Relaxed crystal structures

RbFeO2 (Fd-3m), relaxed in r2SCAN+U:
{"group": "Fd-3m", "origin": 2, "cell": {"a": 8.478}, "sites": [["Rb", "8a", 0.125, 0.125, 0.125], ["Fe", "8b", 0.375, 0.375, 0.375], ["O", "16d", 0.5, 0.5, 0.5]]}

NaFeO3 (Pm-3m), relaxed in r2SCAN+U:
{"group": "Pm-3m", "cell": {"a": 3.727}, "sites": [["Na", "1b", 0.5, 0.5, 0.5], ["Fe", "1a", 0, 0, 0], ["O", "3d", 0.5, 0, 0]]}

FeScO3 (Pm-3m), relaxed in r2SCAN+U:
{"group": "Pm-3m", "cell": {"a": 3.793}, "sites": [["Sc", "1b", 0.5, 0.5, 0.5], ["Fe", "1a", 0, 0, 0], ["O", "3d", 0.5, 0, 0]]}
